Relaxed structures from a DFT study of As on Ge's site at the 30° Shockley partial in Ge (Fd-3m)

They can include metastable forms and reference structures, such as a clean host or a free molecule. Learned potentials proposed many of the starting structures, and made any amorphous part.

The defect in the dipole's cell (AsGe575, charge +1), relaxed in r2SCAN:
576
Lattice="21.4749 -19.7064 0.976 20.3655 19.7064 -0.8394 0 0 16.0607" pbc="T T T"
Ge 12.516 9.423 -0.337
Ge 28.772 10.255 -0.281
Ge 17.224 6.145 -0.163
Ge 26.492 6.963 -0.191
Ge 26.473 9.413 -0.199
Ge 14.856 10.233 -0.214
Ge 14.885 12.703 -0.188
Ge 21.938 2.86 -0.055
Ge 17.278 3.687 -0.094
Ge 24.239 3.688 -0.081
Ge 24.186 6.142 -0.138
Ge 19.546 6.959 -0.134
Ge 19.527 9.417 -0.149
Ge 21.846 10.233 -0.145
Ge 21.855 12.692 -0.114
Ge 17.224 13.515 -0.123
Ge 24.17 13.512 -0.142
Ge 24.206 15.969 -0.075
Ge 17.284 15.976 -0.043
Ge 19.624 16.807 -0.021
Ge 19.742 -0.418 0.086
Ge 15.198 0.406 0.073
Ge 22.04 0.405 0.063
Ge 12.934 -0.429 0.153
Ge 12.969 -2.9 0.286
Ge 26.878 -2.875 0.275
Ge 29.328 -6.949 0.427
Ge 10.748 -6.301 0.46
Ge 31.663 -6.094 0.522
Ge 10.741 -3.895 0.459
Ge 31.684 -3.589 0.484
Ge 8.411 -7.021 0.584
Ge 6.142 -2.896 0.702
Ge 34.055 -2.83 0.885
Ge 6.203 -0.41 0.878
Ge 3.947 0.428 0.977
Ge 41.295 -0.427 1.111
Ge 39.011 0.418 1.174
Ge 4.233 2.886 1.204
Ge 6.602 3.687 1.283
Ge 34.273 -0.384 1.357
Ge 6.648 6.154 1.369
Ge 34.568 3.773 1.498
Ge 34.587 6.211 1.54
Ge 8.997 6.94 1.579
Ge 11.346 10.27 1.639
Ge 32.265 3.003 1.725
Ge 13.712 6.137 1.747
Ge 29.959 7.014 1.672
Ge 29.945 9.453 1.694
Ge 9.599 -0.653 1.794
Ge 11.434 2.81 1.753
Ge 13.754 3.671 1.832
Ge 27.67 6.153 1.799
Ge 16.041 6.958 1.829
Ge 16.031 9.422 1.808
Ge 25.314 10.226 1.819
Ge 25.315 12.676 1.845
Ge 18.456 2.862 1.938
Ge 25.414 2.867 1.924
Ge 20.768 3.681 1.942
Ge 27.708 3.695 1.86
Ge 20.712 6.137 1.883
Ge 23.025 6.955 1.872
Ge 23.003 9.41 1.858
Ge 18.36 10.236 1.856
Ge 18.377 12.697 1.888
Ge 20.703 13.516 1.904
Ge 30.114 -0.405 2.022
Ge 25.549 0.413 2.022
Ge 20.755 15.975 1.979
Ge 23.077 16.805 1.958
Ge 16.285 -0.419 2.134
Ge 23.248 -0.421 2.057
Ge 11.748 0.383 2.134
Ge 18.585 0.409 2.091
Ge 18.766 -16.816 2.195
Ge 21.089 -15.986 2.173
Ge 21.139 -13.527 2.248
Ge 21.063 -3.692 2.209
Ge 16.42 -2.875 2.225
Ge 23.376 -2.874 2.215
Ge 16.529 -12.685 2.307
Ge 23.465 -12.71 2.264
Ge 16.526 -10.235 2.332
Ge 23.479 -10.248 2.296
Ge 18.837 -9.419 2.293
Ge 25.809 -9.435 2.344
Ge 18.811 -6.965 2.279
Ge 25.795 -6.972 2.324
Ge 14.173 -6.164 2.346
Ge 21.124 -6.148 2.268
Ge 14.128 -3.71 2.292
Ge 28.082 -3.687 2.323
Ge 28.124 -6.152 2.406
Ge 9.582 -3.01 2.433
Ge 30.403 -2.831 2.407
Ge 32.254 0.647 2.359
Ge 30.493 -10.279 2.51
Ge 11.897 -9.459 2.456
Ge 11.882 -7.02 2.479
Ge 32.846 -6.948 2.572
Ge 7.256 -6.217 2.611
Ge 7.277 -3.779 2.655
Ge 35.196 -6.166 2.784
Ge 7.577 0.375 2.802
Ge 35.246 -3.7 2.875
Ge 37.614 -2.896 2.95
Ge 2.831 -0.428 2.978
Ge 0.547 0.416 3.04
Ge 37.9 -0.438 3.176
Ge 35.646 0.402 3.278
Ge 7.8 2.823 3.272
Ge 35.703 2.888 3.451
Ge 10.176 6.081 3.624
Ge 33.432 7.015 3.567
Ge 10.171 3.584 3.686
Ge 31.101 3.89 3.694
Ge 31.095 6.296 3.691
Ge 12.51 6.94 3.725
Ge 12.516 9.425 3.679
Ge 28.79 10.237 3.733
Ge 26.506 6.964 3.819
Ge 26.481 9.416 3.813
Ge 14.853 10.24 3.803
Ge 14.876 12.712 3.832
Ge 14.949 2.855 3.885
Ge 28.873 2.893 3.864
Ge 17.271 3.679 3.924
Ge 24.251 3.684 3.931
Ge 17.218 6.139 3.854
Ge 24.2 6.139 3.875
Ge 19.541 6.956 3.882
Ge 19.526 9.415 3.865
Ge 21.846 10.234 3.869
Ge 21.861 12.693 3.899
Ge 17.216 13.517 3.9
Ge 24.18 13.512 3.87
Ge 24.226 15.972 3.935
Ge 28.901 0.424 3.992
Ge 21.948 2.861 3.958
Ge 17.271 15.978 3.984
Ge 19.608 16.807 4.003
Ge 19.793 -0.415 4.087
Ge 26.64 -0.418 4.077
Ge 15.074 0.403 4.122
Ge 22.092 0.408 4.064
Ge 22.22 -16.818 4.173
Ge 17.639 -15.978 4.228
Ge 24.56 -15.988 4.196
Ge 17.592 -3.695 4.232
Ge 24.556 -3.7 4.245
Ge 19.895 -2.87 4.205
Ge 12.766 -0.455 4.232
Ge 17.674 -13.521 4.294
Ge 24.619 -13.527 4.275
Ge 19.989 -12.702 4.266
Ge 26.959 -12.717 4.342
Ge 19.993 -10.243 4.297
Ge 15.369 -9.42 4.35
Ge 22.313 -9.428 4.3
Ge 15.345 -6.971 4.342
Ge 22.29 -6.97 4.285
Ge 24.612 -6.157 4.314
Ge 17.651 -6.149 4.288
Ge 12.971 -2.902 4.309
Ge 26.87 -2.866 4.286
Ge 13.07 -10.261 4.432
Ge 26.985 -10.247 4.366
Ge 29.334 -6.952 4.439
Ge 29.324 -9.435 4.488
Ge 10.701 -6.172 4.484
Ge 31.672 -6.098 4.538
Ge 10.683 -3.709 4.491
Ge 31.692 -3.605 4.48
Ge 8.408 -7.021 4.601
Ge 6.185 -2.926 4.708
Ge 6.399 -0.459 4.824
Ge 34.08 -2.856 4.878
Ge 4.097 0.406 4.942
Ge 32.316 0.638 4.925
Ge 41.23 -0.428 5.174
Ge 38.946 0.415 5.249
Ge 4.255 2.876 5.207
Ge 34.453 -0.423 5.256
Ge 6.616 3.678 5.278
Ge 6.657 6.148 5.373
Ge 34.589 3.78 5.478
Ge 34.595 6.217 5.548
Ge 32.295 2.991 5.598
Ge 9.002 6.938 5.59
Ge 29.954 7.02 5.737
Ge 29.945 9.456 5.737
Ge 11.345 10.27 5.657
Ge 11.402 2.794 5.783
Ge 13.7 6.127 5.767
Ge 27.663 6.159 5.825
Ge 16.033 6.951 5.844
Ge 16.028 9.416 5.821
Ge 25.314 10.221 5.833
Ge 30.269 -0.371 5.918
Ge 25.411 2.867 5.948
Ge 13.736 3.654 5.852
Ge 27.702 3.705 5.866
Ge 20.716 6.137 5.895
Ge 23.028 6.954 5.881
Ge 23.003 9.407 5.871
Ge 18.359 10.23 5.87
Ge 18.382 12.692 5.9
Ge 25.31 12.671 5.865
Ge 20.708 13.514 5.915
Ge 18.463 2.863 5.95
Ge 20.774 3.682 5.954
Ge 20.763 15.974 5.987
Ge 23.088 16.806 5.964
Ge 16.326 -0.42 6.099
Ge 23.223 -0.421 6.107
Ge 18.617 0.41 6.074
Ge 25.511 0.413 6.079
Ge 18.756 -16.817 6.219
Ge 21.081 -15.985 6.196
Ge 21.062 -3.693 6.226
Ge 16.426 -2.876 6.231
Ge 23.373 -2.874 6.23
Ge 21.134 -13.525 6.267
Ge 16.535 -12.681 6.316
Ge 23.461 -12.704 6.283
Ge 16.528 -10.232 6.347
Ge 23.48 -10.242 6.312
Ge 18.839 -9.418 6.31
Ge 18.81 -6.964 6.299
Ge 25.804 -6.963 6.336
Ge 21.122 -6.148 6.286
Ge 14.134 -3.713 6.313
Ge 28.101 -3.667 6.327
Ge 11.573 0.358 6.256
Ge 11.898 -9.462 6.443
Ge 25.811 -9.429 6.361
Ge 11.887 -7.025 6.443
Ge 14.179 -6.166 6.354
Ge 28.136 -6.138 6.413
Ge 30.433 -2.805 6.397
Ge 30.494 -10.282 6.524
Ge 32.84 -6.951 6.591
Ge 7.249 -6.224 6.632
Ge 9.549 -2.999 6.582
Ge 7.255 -3.787 6.704
Ge 35.184 -6.161 6.809
Ge 35.229 -3.691 6.904
Ge 2.899 -0.425 6.937
Ge 7.391 0.412 6.927
Ge 37.589 -2.887 6.976
Ge 0.613 0.416 7.012
Ge 37.746 -0.418 7.241
Ge 9.528 -0.647 7.257
Ge 7.764 2.846 7.306
Ge 35.447 0.451 7.355
Ge 35.659 2.917 7.472
Ge 10.166 6.085 7.644
Ge 33.436 7.015 7.579
Ge 10.153 3.591 7.708
Ge 31.156 3.706 7.684
Ge 31.142 6.169 7.695
Ge 12.504 6.94 7.743
Ge 12.514 9.425 7.694
Ge 28.772 10.255 7.748
Ge 26.494 6.961 7.838
Ge 26.474 9.411 7.831
Ge 14.855 10.234 7.816
Ge 14.883 12.704 7.84
Ge 29.062 0.448 7.938
Ge 14.964 2.855 7.896
Ge 28.87 2.896 7.868
Ge 17.278 3.687 7.935
Ge 24.243 3.686 7.947
Ge 17.225 6.145 7.867
Ge 24.189 6.14 7.893
Ge 19.547 6.958 7.895
Ge 19.527 9.416 7.881
Ge 21.847 10.233 7.884
Ge 21.855 12.691 7.916
Ge 17.222 13.515 7.908
Ge 24.17 13.511 7.887
Ge 21.942 2.86 7.977
Ge 17.283 15.976 7.987
Ge 24.206 15.968 7.955
Ge 19.622 16.807 8.011
Ge 19.748 -0.417 8.118
Ge 26.76 -0.416 8.055
Ge 15.199 0.406 8.102
Ge 22.048 0.405 8.094
Ge 22.236 -16.818 8.181
Ge 17.618 -15.981 8.247
Ge 24.574 -15.99 8.201
Ge 17.584 -3.692 8.25
Ge 19.887 -2.872 8.221
Ge 12.934 -0.429 8.183
Ge 17.663 -13.523 8.312
Ge 24.626 -13.529 8.283
Ge 19.982 -12.703 8.284
Ge 19.994 -10.244 8.312
Ge 22.314 -9.426 8.316
Ge 22.296 -6.967 8.299
Ge 24.619 -6.152 8.326
Ge 17.639 -6.148 8.305
Ge 24.562 -3.693 8.256
Ge 12.97 -2.9 8.317
Ge 26.884 -2.868 8.291
Ge 26.966 -12.725 8.351
Ge 26.986 -10.253 8.379
Ge 13.052 -10.244 8.448
Ge 15.363 -9.427 8.366
Ge 15.334 -6.976 8.36
Ge 29.324 -9.436 8.502
Ge 29.328 -6.952 8.453
Ge 10.748 -6.301 8.49
Ge 10.741 -3.895 8.489
Ge 31.672 -3.598 8.489
Ge 8.411 -7.021 8.614
Ge 31.662 -6.095 8.556
Ge 6.142 -2.896 8.732
Ge 34.041 -2.838 8.909
Ge 6.203 -0.41 8.909
Ge 3.947 0.427 9.008
Ge 41.292 -0.427 9.146
Ge 39.007 0.417 9.208
Ge 4.233 2.886 9.235
Ge 6.602 3.687 9.313
Ge 34.272 -0.392 9.374
Ge 6.648 6.154 9.399
Ge 34.569 3.772 9.524
Ge 34.587 6.211 9.568
Ge 8.997 6.94 9.611
Ge 32.26 3.013 9.742
Ge 29.958 7.016 9.698
Ge 29.945 9.454 9.724
Ge 11.345 10.271 9.673
Ge 9.599 -0.653 9.824
Ge 11.434 2.811 9.783
Ge 13.712 6.138 9.777
Ge 27.669 6.158 9.835
Ge 16.031 9.422 9.838
Ge 25.315 10.226 9.848
Ge 13.754 3.672 9.862
Ge 27.707 3.702 9.882
Ge 20.713 6.137 9.913
Ge 16.041 6.959 9.858
Ge 23.025 6.956 9.901
Ge 23.003 9.409 9.889
Ge 18.36 10.236 9.885
Ge 18.377 12.697 9.918
Ge 25.315 12.676 9.875
Ge 20.703 13.516 9.934
Ge 30.1 -0.408 10.03
Ge 25.559 0.413 10.046
Ge 18.457 2.863 9.968
Ge 25.416 2.868 9.956
Ge 20.769 3.681 9.971
Ge 20.755 15.975 10.01
Ge 23.077 16.805 9.988
Ge 23.255 -0.42 10.094
Ge 18.585 0.409 10.121
Ge 18.766 -16.816 10.225
Ge 21.089 -15.986 10.204
Ge 21.064 -3.691 10.239
Ge 23.377 -2.874 10.24
Ge 16.285 -0.419 10.164
Ge 11.748 0.383 10.163
Ge 21.139 -13.527 10.278
Ge 16.529 -12.685 10.337
Ge 23.465 -12.71 10.295
Ge 23.479 -10.248 10.326
Ge 18.838 -9.419 10.323
Ge 18.811 -6.965 10.31
Ge 21.125 -6.147 10.298
Ge 14.128 -3.71 10.322
Ge 28.078 -3.689 10.341
Ge 16.42 -2.875 10.255
Ge 32.241 0.647 10.344
Ge 16.526 -10.235 10.362
Ge 25.809 -9.436 10.374
Ge 25.795 -6.972 10.352
Ge 14.173 -6.164 10.376
Ge 28.124 -6.153 10.432
Ge 30.399 -2.832 10.418
Ge 30.493 -10.28 10.54
Ge 11.898 -9.457 10.486
Ge 11.882 -7.019 10.51
Ge 9.582 -3.01 10.463
Ge 32.843 -6.947 10.602
Ge 7.256 -6.217 10.642
Ge 7.277 -3.779 10.686
Ge 35.194 -6.168 10.814
Ge 7.578 0.374 10.833
Ge 35.243 -3.701 10.896
Ge 37.61 -2.897 10.98
Ge 2.831 -0.428 11.009
Ge 0.547 0.416 11.071
Ge 37.889 -0.438 11.211
Ge 35.627 0.4 11.31
Ge 7.801 2.823 11.302
Ge 35.7 2.887 11.478
Ge 33.434 7.017 11.595
Ge 10.172 3.584 11.716
Ge 31.106 3.9 11.718
Ge 10.176 6.08 11.655
Ge 31.095 6.306 11.719
Ge 12.516 9.423 11.709
Ge 12.511 6.938 11.756
Ge 26.504 6.969 11.85
Ge 26.479 9.42 11.845
Ge 14.853 10.239 11.833
Ge 28.789 10.238 11.763
Ge 14.948 2.855 11.914
Ge 28.875 2.919 11.899
Ge 17.217 6.139 11.884
Ge 24.198 6.142 11.906
Ge 19.54 6.956 11.911
Ge 19.526 9.415 11.895
Ge 21.846 10.234 11.899
Ge 14.877 12.711 11.862
Ge 21.861 12.693 11.929
Ge 17.217 13.516 11.93
Ge 24.18 13.513 11.9
Ge 28.886 0.443 11.981
Ge 21.946 2.862 11.989
Ge 17.27 3.68 11.953
Ge 24.248 3.686 11.959
Ge 17.27 15.978 12.013
Ge 24.227 15.972 11.965
Ge 19.608 16.807 12.032
Ge 19.791 -0.415 12.118
Ge 26.631 -0.426 12.12
Ge 22.089 0.408 12.093
Ge 22.221 -16.818 12.203
Ge 24.561 -15.988 12.227
Ge 19.894 -2.87 12.234
Ge 15.073 0.402 12.152
Ge 17.638 -15.98 12.258
Ge 17.672 -13.522 12.324
Ge 24.62 -13.527 12.306
Ge 19.988 -12.702 12.296
Ge 19.993 -10.244 12.327
Ge 22.313 -9.428 12.33
Ge 22.289 -6.97 12.316
Ge 24.612 -6.158 12.343
Ge 17.65 -6.149 12.318
Ge 17.592 -3.695 12.263
Ge 24.548 -3.701 12.274
Ge 12.971 -2.902 12.339
Ge 26.865 -2.873 12.305
Ge 12.766 -0.455 12.262
Ge 26.96 -12.716 12.372
Ge 26.985 -10.246 12.396
Ge 15.369 -9.42 12.38
Ge 15.345 -6.97 12.372
Ge 13.07 -10.259 12.462
Ge 29.325 -9.436 12.519
Ge 29.332 -6.951 12.466
Ge 10.7 -6.172 12.515
Ge 10.683 -3.709 12.522
Ge 31.695 -3.595 12.486
Ge 8.407 -7.021 12.631
Ge 31.669 -6.096 12.572
Ge 6.185 -2.926 12.738
Ge 34.083 -2.868 12.909
Ge 6.4 -0.459 12.854
Ge 32.341 0.671 12.909
Ge 4.099 0.406 12.972
Ge 41.228 -0.427 13.203
Ge 4.255 2.876 13.238
Ge 34.449 -0.44 13.302
Ge 38.943 0.416 13.279
Ge 6.616 3.678 13.308
Ge 6.657 6.148 13.403
Ge 34.59 3.774 13.508
Ge 32.281 3.011 13.638
Ge 34.59 6.214 13.578
Ge 9.002 6.937 13.62
Ge 11.346 10.269 13.687
Ge 11.403 2.793 13.814
Ge 13.701 6.125 13.797
Ge 29.954 7.021 13.768
Ge 29.944 9.458 13.768
As 30.262 -0.358 13.943
Ge 13.736 3.653 13.883
Ge 27.693 3.712 13.897
Ge 20.714 6.138 13.925
Ge 27.661 6.166 13.856
Ge 16.033 6.95 13.875
Ge 23.026 6.955 13.912
Ge 16.029 9.416 13.851
Ge 23.002 9.409 13.902
Ge 18.359 10.23 13.9
Ge 25.313 10.224 13.864
Ge 18.382 12.691 13.93
Ge 25.309 12.673 13.896
Ge 20.709 13.514 13.945
Ge 18.461 2.863 13.98
Ge 25.404 2.872 13.979
Ge 20.771 3.683 13.984
Ge 20.763 15.974 14.017
Ge 23.088 16.807 13.994
Ge 16.322 -0.421 14.129
Ge 23.213 -0.422 14.137
Ge 18.612 0.41 14.103
Ge 25.499 0.417 14.111
Ge 18.756 -16.817 14.25
Ge 21.082 -15.984 14.227
Ge 21.135 -13.524 14.297
Ge 16.533 -12.685 14.346
Ge 23.462 -12.702 14.313
Ge 23.481 -10.239 14.342
Ge 18.837 -9.42 14.34
Ge 18.808 -6.965 14.329
Ge 21.121 -6.15 14.317
Ge 14.133 -3.713 14.343
Ge 21.059 -3.694 14.257
Ge 16.425 -2.876 14.262
Ge 23.369 -2.876 14.261
Ge 11.573 0.357 14.287
Ge 16.525 -10.235 14.377
Ge 25.815 -9.425 14.392
Ge 25.804 -6.958 14.368
Ge 14.178 -6.167 14.385
Ge 28.143 -6.137 14.445
Ge 28.074 -3.66 14.356
Ge 30.43 -2.845 14.426
Ge 11.898 -9.462 14.474
Ge 11.886 -7.025 14.473
Ge 30.494 -10.282 14.555
Ge 32.841 -6.95 14.621
Ge 9.549 -2.999 14.613
Ge 7.248 -6.223 14.663
Ge 7.254 -3.787 14.734
Ge 35.187 -6.164 14.841
Ge 35.231 -3.695 14.94
Ge 37.59 -2.887 15.006
Ge 2.9 -0.425 14.965
Ge 0.614 0.416 15.04
Ge 7.391 0.412 14.957
Ge 9.528 -0.647 15.288
Ge 37.744 -0.418 15.271
Ge 7.764 2.846 15.336
Ge 35.443 0.453 15.397
Ge 35.658 2.918 15.507
Ge 33.437 7.015 15.611
Ge 10.153 3.59 15.738
Ge 31.16 3.709 15.734
Ge 10.167 6.085 15.674
Ge 31.142 6.173 15.727
Ge 12.505 6.939 15.773
Ge 14.963 2.854 15.926
Ge 28.872 2.907 15.891
Ge 29.039 0.454 16.017
Ge 26.737 -0.429 16.082
Ge 22.236 -16.817 16.211
Ge 24.574 -15.99 16.23
Ge 17.618 -15.981 16.278
Ge 17.662 -13.523 16.343
Ge 24.627 -13.528 16.313
Ge 19.982 -12.704 16.314
Ge 19.993 -10.245 16.343
Ge 22.314 -9.427 16.347
Ge 22.294 -6.968 16.33
Ge 17.639 -6.149 16.336
Ge 17.583 -3.693 16.28
Ge 24.555 -3.695 16.289
Ge 19.885 -2.872 16.252
Ge 26.967 -12.724 16.381
Ge 26.987 -10.251 16.41
Ge 15.362 -9.427 16.396
Ge 15.333 -6.977 16.39
Ge 24.617 -6.154 16.359
Ge 13.052 -10.244 16.478
Ge 29.325 -9.436 16.532
